Relaxed structures from a DFT study of an adlayer of CN on Si-terminated TaSi2(10-12)

They can include metastable forms and reference structures, such as a clean host or a free molecule. Learned potentials proposed many of the starting structures, and made any amorphous part.

A slab (C18N18Si60Ta27), relaxed in rev-vdW-DF2 with the first 45 atoms held:
123
Lattice="14.3049 0 0 -4.6427 10.6756 0 0 0 25" pbc="T T F"
Si 10.787 1.638 6
Si 6.519 2.264 6.038
Si -0.298 5.197 6
Si 9.74 5.822 6.038
Si 2.923 8.755 6
Si -1.344 9.381 6.038
Si 13.721 0.529 6.488
Si 2.636 4.087 6.488
Si 5.857 7.646 6.488
Ta 8.317 0.564 6.88
Si 4.068 1.101 6.86
Ta 11.538 4.123 6.88
Si 7.289 4.66 6.86
Ta 0.454 7.681 6.88
Si 10.509 8.218 6.86
Ta 0.257 3.004 7.31
Ta 3.478 6.563 7.31
Ta 6.698 10.121 7.31
Ta 1.67 0.107 7.74
Ta 4.891 3.665 7.74
Ta 8.112 7.224 7.74
Si 9.069 3.049 7.759
Si -2.015 6.607 7.759
Si 1.205 10.166 7.759
Si 12.182 1.921 8.132
Si 1.098 5.48 8.132
Si 4.319 9.038 8.132
Si 6.761 2.045 8.581
Si 2.493 2.671 8.62
Si 9.981 5.604 8.581
Si 5.714 6.229 8.62
Si -1.103 9.162 8.581
Si 8.935 9.788 8.62
Si 9.695 0.936 9.069
Si -1.389 4.494 9.069
Si 1.831 8.053 9.069
Si 0.042 1.508 9.442
Si 3.263 5.067 9.442
Si 6.483 8.625 9.442
Ta 4.291 0.971 9.461
Ta 7.512 4.53 9.461
Ta 10.733 8.088 9.461
Ta 10.536 3.411 9.891
Ta -0.548 6.97 9.891
Ta 2.672 10.528 9.891
Si 5.087 3.489 10.315
Si 8.312 7.01 10.348
Si -2.779 10.562 10.319
Ta 11.955 0.534 10.383
Ta 0.882 4.092 10.398
Ta 4.09 7.65 10.391
Si 11.39 5.881 10.737
Si 0.309 9.44 10.719
Si 8.172 2.308 10.757
Si 2.82 2.515 11.062
Si 6.017 6.059 11.079
Si 9.217 9.641 11.081
Si 5.74 1.374 11.422
Si 12.75 3.059 11.367
Si 1.706 6.657 11.356
Si 4.883 10.168 11.373
Si 8.85 4.806 11.612
Si -2.185 8.455 11.644
Ta 0.426 1.394 11.916
Si 10.294 1.728 11.915
Ta 3.633 4.912 11.926
Si -0.807 5.306 11.959
Ta 6.801 8.478 11.953
Si 2.441 8.996 12.054
Ta 3.237 0.312 12.484
Ta 6.473 3.894 12.58
Ta 9.691 7.448 12.645
Ta 10.978 4.535 12.967
Ta 0.016 8.161 12.967
Ta 7.605 0.85 13.057
Si 1.472 4.32 13.123
Si 12.593 0.762 13.171
Si 4.591 7.817 13.156
C 5.443 1.651 13.325
Si 7.3 6.302 13.426
Si -3.737 9.889 13.377
C 2.058 1.732 13.46
N 10.147 2.445 13.532
Si 3.97 2.853 13.537
N -0.802 6.153 13.544
C 8.423 8.84 13.537
C 5.188 5.173 13.572
N 1.149 2.603 13.707
N 4.347 6.094 13.77
N 7.556 9.729 13.755
C -2.146 6.056 13.94
C 8.854 2.248 13.989
C 9.444 5.972 14.051
C -0.888 9.815 14.284
N 6.078 0.928 14.389
Si 11.741 2.55 14.483
Si 3.503 9.377 14.492
N 9.51 4.891 14.713
Si 0.643 5.918 14.653
N -1.35 8.613 14.681
C 1.661 8.749 14.726
Si 8.084 3.744 14.799
N 1.158 7.525 14.759
Si -2.756 7.611 14.756
C 6.975 6.699 15.21
Si 0.649 10.302 15.24
C -3.984 10.384 15.153
C 3.783 3.1 15.355
N 11.307 2.297 16.128
N 4.154 9.5 16.099
N 0.473 0.139 16.222
N 0.067 5.328 16.16
N 6.745 6.964 16.323
C 10.871 7.447 16.444
N 3.548 3.377 16.463
C 7.482 3.461 16.495
C 0.525 10.581 17.035
C -0.383 4.724 17.08
C 4.665 9.655 17.162
C 11.068 2.2 17.291
N 6.982 3.199 17.514
N 10.392 7.25 17.486
N 0.4 10.646 18.191

A slab (C18N18Si60Ta27), relaxed in rev-vdW-DF2 with the first 45 atoms held:
123
Lattice="14.3049 0 0 -4.6427 10.6756 0 0 0 25" pbc="T T F"
Si 10.787 1.638 6
Si 6.519 2.264 6.038
Si -0.298 5.197 6
Si 9.74 5.822 6.038
Si 2.923 8.755 6
Si -1.344 9.381 6.038
Si 13.721 0.529 6.488
Si 2.636 4.087 6.488
Si 5.857 7.646 6.488
Ta 8.317 0.564 6.88
Si 4.068 1.101 6.86
Ta 11.538 4.123 6.88
Si 7.289 4.66 6.86
Ta 0.454 7.681 6.88
Si 10.509 8.218 6.86
Ta 0.257 3.004 7.31
Ta 3.478 6.563 7.31
Ta 6.698 10.121 7.31
Ta 1.67 0.107 7.74
Ta 4.891 3.665 7.74
Ta 8.112 7.224 7.74
Si 9.069 3.049 7.759
Si -2.015 6.607 7.759
Si 1.205 10.166 7.759
Si 12.182 1.921 8.132
Si 1.098 5.48 8.132
Si 4.319 9.038 8.132
Si 6.761 2.045 8.581
Si 2.493 2.671 8.62
Si 9.981 5.604 8.581
Si 5.714 6.229 8.62
Si -1.103 9.162 8.581
Si 8.935 9.788 8.62
Si 9.695 0.936 9.069
Si -1.389 4.494 9.069
Si 1.831 8.053 9.069
Si 0.042 1.508 9.442
Si 3.263 5.067 9.442
Si 6.483 8.625 9.442
Ta 4.291 0.971 9.461
Ta 7.512 4.53 9.461
Ta 10.733 8.088 9.461
Ta 10.536 3.411 9.891
Ta -0.548 6.97 9.891
Ta 2.672 10.528 9.891
Si 5.088 3.453 10.347
Si 8.316 7.006 10.327
Si -2.783 10.6 10.315
Ta 11.969 0.534 10.411
Ta 0.87 4.084 10.4
Ta 4.087 7.647 10.391
Si 8.159 2.318 10.721
Si 11.39 5.875 10.712
Si 0.314 9.43 10.744
Si 2.795 2.484 11.081
Si 5.997 6.08 11.084
Si 9.262 9.615 11.068
Si 1.674 6.638 11.347
Si 12.779 3.093 11.382
Si -2.129 8.476 11.412
Si 4.888 10.17 11.365
Si 5.621 1.246 11.614
Si 8.899 4.877 11.634
Ta 0.403 1.334 11.94
Si 10.249 1.743 11.935
Ta 6.866 8.503 11.916
Si 2.441 8.881 11.91
Ta 3.557 4.933 11.979
Si -0.784 5.442 12.08
Ta 9.689 7.419 12.521
Ta 3.253 0.327 12.579
Ta 6.479 3.88 12.647
Ta 7.745 0.982 12.958
Si 1.296 4.111 13.044
Ta 11.077 4.615 12.971
Ta -0.2 7.985 13.005
Si 12.545 0.725 13.122
Si 4.743 7.89 13.18
C -2.44 8.691 13.293
Si 4.077 2.743 13.419
Si 7.354 6.323 13.396
N 10.229 2.6 13.51
C 5.22 5.274 13.532
C 8.495 8.832 13.471
N 2.312 9.592 13.533
Si -3.873 9.945 13.546
C 1.963 1.576 13.588
N 7.588 9.698 13.725
N 1.113 2.491 13.826
N 4.361 6.172 13.757
C 8.877 2.532 13.913
C 6.199 2.409 14.049
C 1.023 9.376 13.979
Si 1.224 6.156 14.073
C 10.272 6.262 14.316
N -1.722 8.001 14.344
Si 3.916 9.701 14.477
Si 11.583 2.228 14.642
N 6.276 1.335 14.718
Si 8.335 4.096 14.745
N 9.791 5.027 14.663
Si 4.862 0.174 14.798
N -1.722 5.105 14.829
C 12.199 3.935 14.904
C 3.751 3.101 15.211
Si -2.468 6.72 15.211
C 7.066 6.843 15.161
C -4.047 10.141 15.371
N 1.994 6.254 15.614
N 10.934 1.646 16.123
N 3.485 9.518 16.133
N 6.857 7.294 16.218
N 3.523 3.306 16.337
C 7.651 3.931 16.431
N -4.261 10.352 16.498
C -0.368 10.537 16.494
C 2.404 6.318 16.732
C -2.286 6.905 17.013
C 10.607 1.153 17.156
C 3.223 9.52 17.295
N 7.178 3.739 17.477
N -0.856 10.258 17.514
N -2.236 6.928 18.175

A slab (C22N22Si60Ta27), relaxed in rev-vdW-DF2 with the first 45 atoms held:
131
Lattice="14.3049 0 0 -4.6427 10.6756 0 0 0 25" pbc="T T F"
Si 10.787 1.638 6
Si 6.519 2.264 6.038
Si -0.298 5.197 6
Si 9.74 5.822 6.038
Si 2.923 8.755 6
Si -1.344 9.381 6.038
Si 13.721 0.529 6.488
Si 2.636 4.087 6.488
Si 5.857 7.646 6.488
Ta 8.317 0.564 6.88
Si 4.068 1.101 6.86
Ta 11.538 4.123 6.88
Si 7.289 4.66 6.86
Ta 0.454 7.681 6.88
Si 10.509 8.218 6.86
Ta 0.257 3.004 7.31
Ta 3.478 6.563 7.31
Ta 6.698 10.121 7.31
Ta 1.67 0.107 7.74
Ta 4.891 3.665 7.74
Ta 8.112 7.224 7.74
Si 9.069 3.049 7.759
Si -2.015 6.607 7.759
Si 1.205 10.166 7.759
Si 12.182 1.921 8.132
Si 1.098 5.48 8.132
Si 4.319 9.038 8.132
Si 6.761 2.045 8.581
Si 2.493 2.671 8.62
Si 9.981 5.604 8.581
Si 5.714 6.229 8.62
Si -1.103 9.162 8.581
Si 8.935 9.788 8.62
Si 9.695 0.936 9.069
Si -1.389 4.494 9.069
Si 1.831 8.053 9.069
Si 0.042 1.508 9.442
Si 3.263 5.067 9.442
Si 6.483 8.625 9.442
Ta 4.291 0.971 9.461
Ta 7.512 4.53 9.461
Ta 10.733 8.088 9.461
Ta 10.536 3.411 9.891
Ta -0.548 6.97 9.891
Ta 2.672 10.528 9.891
Ta 0.879 4.044 10.331
Si 8.319 7.012 10.346
Ta 4.085 7.617 10.311
Si -2.761 10.549 10.313
Ta 11.956 0.544 10.356
Si 5.061 3.462 10.354
Si 11.374 5.896 10.742
Si 0.321 9.425 10.715
Si 8.147 2.29 10.824
Si 2.841 2.493 11.144
Si 6.018 6.081 11.073
Si 9.202 9.657 11.085
Si 12.742 3.04 11.297
Si 1.725 6.653 11.254
Si 4.908 10.189 11.284
Si 5.849 1.434 11.515
Si 8.847 4.808 11.63
Si -2.201 8.443 11.644
Ta 0.393 1.342 11.892
Si -0.809 5.296 11.904
Ta 6.831 8.547 11.933
Si 10.333 1.685 12.017
Ta 3.597 4.957 12.042
Si 2.493 8.934 12.2
Ta 3.31 0.237 12.485
Ta 6.489 3.967 12.535
Ta 9.698 7.488 12.638
Si 1.185 4.002 12.84
Ta 0.021 8.018 12.926
Ta 11.042 4.538 12.973
Si 4.598 7.987 12.971
Si 12.591 0.97 13.235
C 5.422 1.614 13.359
C 2.141 1.708 13.395
N 10.104 2.726 13.431
N -0.905 6.191 13.432
Si 7.296 6.359 13.363
Si -3.74 9.898 13.414
C 8.417 8.879 13.52
C 5.239 5.337 13.55
N 4.443 6.324 13.624
Ta 8.277 0.414 13.699
N 1.073 2.423 13.676
N 7.472 9.779 13.767
C 2.451 4.764 13.975
C 9.513 6.011 14.026
C -2.085 6.057 14.011
C 8.995 2.36 14.064
N 3.542 3.955 14.06
N 6.325 0.814 14.174
Si 3.905 2.309 14.2
C 1.731 8.615 14.294
C -0.639 9.751 14.253
N 1.379 7.394 14.609
Si 12.33 2.997 14.735
N 9.538 4.959 14.715
N -1.203 8.591 14.655
Si 8.098 3.822 14.765
Si -2.657 7.669 14.76
Si 5.95 10.09 14.882
Si 1.014 10.16 15.1
C 7.218 6.667 15.198
C -3.933 10.459 15.172
Si 1.775 5.873 15.294
C -0.475 3.975 15.485
C 5.157 8.534 15.541
N 0.266 4.88 15.6
C 8.414 0.296 15.819
N 4.318 7.817 15.925
C 3.818 1.796 15.952
N 0.604 0.34 16.194
N 11.393 2.931 16.192
N 7.35 6.822 16.348
N 6.845 10.586 16.282
C 7.277 3.573 16.372
C 10.979 7.559 16.456
N 2.478 5.759 16.832
C 1.031 9.892 16.903
N 8.497 0.353 16.99
C 10.516 3.072 16.981
N 3.641 1.521 17.071
N 6.54 3.347 17.245
C 12.028 0.076 17.328
N 10.537 7.404 17.523
C 2.996 5.531 17.879
N 0.935 9.401 17.955
